Relaxed surfaces of AgMg (Pm-3m)

Miller indices refer to the conventional cell with roughly a = 3.3 Å. A slab's termination, or an adsorbate's site, needn't be the most stable one. Unless it was free, the lattice is the bulk crystal's, which may come from another functional.

A (110) slab (7 Ag and 7 Mg atoms), relaxed in r2SCAN:
14
Lattice="3.3039 0 0 0 4.6724 0 0 0 28.4171" pbc="T T F"
Mg 1.652 2.336 7.145
Ag 0 0 7.344
Ag 0 2.336 9.512
Mg 1.652 0 9.589
Ag 0 0 11.899
Mg 1.652 2.336 11.869
Mg 1.652 0 14.209
Ag 0 2.336 14.209
Ag 0 0 16.518
Mg 1.652 2.336 16.548
Mg 1.652 0 18.828
Ag 0 2.336 18.905
Ag 0 0 21.073
Mg 1.652 2.336 21.272

A (111) slab (16 Ag and 16 Mg atoms), relaxed in r2SCAN:
32
Lattice="4.6724 0 0 0 8.0928 0 0 0 29.6599" pbc="T T F"
Ag 0 8.047 7.608
Mg 2.336 6.559 8.096
Mg 0 2.723 8.234
Ag 2.336 1.208 8.987
Ag 0 5.419 9.143
Mg 2.336 3.973 9.961
Mg 0 0 10.245
Ag 2.336 6.668 10.958
Ag 0 2.73 11.069
Mg 2.336 1.318 11.92
Mg 0 5.403 11.983
Ag 2.336 4.019 12.863
Ag 0 0.02 13.035
Mg 2.336 6.717 13.811
Mg 0 2.716 13.904
Ag 2.336 1.316 14.801
Ag 0 5.428 14.859
Mg 0 0.027 15.849
Mg 2.336 4.028 15.755
Ag 2.336 6.724 16.625
Ag 0 2.725 16.796
Mg 2.336 1.341 17.677
Mg 0 5.426 17.74
Ag 2.336 4.014 18.591
Ag 0 0.076 18.702
Mg 2.336 6.744 19.415
Mg 0 2.771 19.699
Ag 2.336 1.325 20.517
Ag 0 5.536 20.673
Mg 2.336 4.021 21.426
Mg 0 0.185 21.564
Ag 2.336 6.79 22.052

A (211) slab (12 Ag and 12 Mg atoms), relaxed in r2SCAN:
24
Lattice="4.6724 0 0 0 5.7224 0 0 0 29.2367" pbc="T T F"
Mg 0 2.899 7.361
Ag 0 5.705 7.505
Mg 2.336 1.123 8.47
Ag 2.336 4.021 8.465
Ag 0 1.845 9.994
Mg 0 4.718 10.024
Ag 2.336 0.104 11.178
Mg 2.336 2.941 11.206
Mg 0 0.922 12.642
Ag 0 3.764 12.68
Ag 2.336 1.96 13.896
Mg 2.336 4.819 13.895
Mg 0 2.811 15.342
Ag 0 5.67 15.341
Mg 2.336 0.985 16.595
Ag 2.336 3.866 16.557
Mg 0 4.689 18.031
Ag 0 1.803 18.059
Ag 2.336 0.062 19.242
Mg 2.336 2.912 19.213
Mg 0 0.785 20.767
Ag 0 3.609 20.772
Ag 2.336 1.925 21.731
Mg 2.336 4.731 21.876

A (210) slab (22 Ag and 22 Mg atoms), relaxed in r2SCAN:
44
Lattice="3.3039 0 0 0 14.7753 0 0 0 30.6528" pbc="T T F"
Mg 1.652 14.142 7.329
Ag 0 1.477 8.109
Ag 0 8.653 8.147
Mg 1.652 3.736 8.601
Mg 1.652 10.96 8.587
Ag 0 5.942 9.37
Ag 0 13.161 9.355
Mg 1.652 0.668 10.242
Mg 1.652 8.095 10.269
Ag 0 2.95 10.833
Ag 0 10.372 10.909
Mg 1.652 5.175 11.592
Mg 1.652 12.564 11.619
Ag 0 7.366 12.438
Ag 0 14.758 12.447
Mg 1.652 2.228 13.086
Mg 1.652 9.606 13.116
Ag 0 4.446 13.82
Ag 0 11.828 13.834
Mg 1.652 6.641 14.611
Mg 1.652 14.027 14.631
Ag 0 1.478 15.326
Ag 0 8.865 15.326
Mg 1.652 3.704 16.022
Mg 1.652 11.09 16.042
Ag 0 5.903 16.819
Ag 0 13.284 16.833
Mg 1.652 8.124 17.537
Mg 1.652 0.727 17.567
Ag 0 2.973 18.206
Ag 0 10.364 18.215
Mg 1.652 5.166 19.034
Mg 1.652 12.556 19.061
Ag 0 7.358 19.744
Ag 0 0.005 19.82
Mg 1.652 2.287 20.411
Mg 1.652 9.635 20.384
Ag 0 4.569 21.298
Ag 0 11.789 21.283
Mg 1.652 6.77 22.065
Mg 1.652 13.994 22.052
Ag 0 1.478 22.544
Ag 0 9.077 22.505
Mg 1.652 3.589 23.324
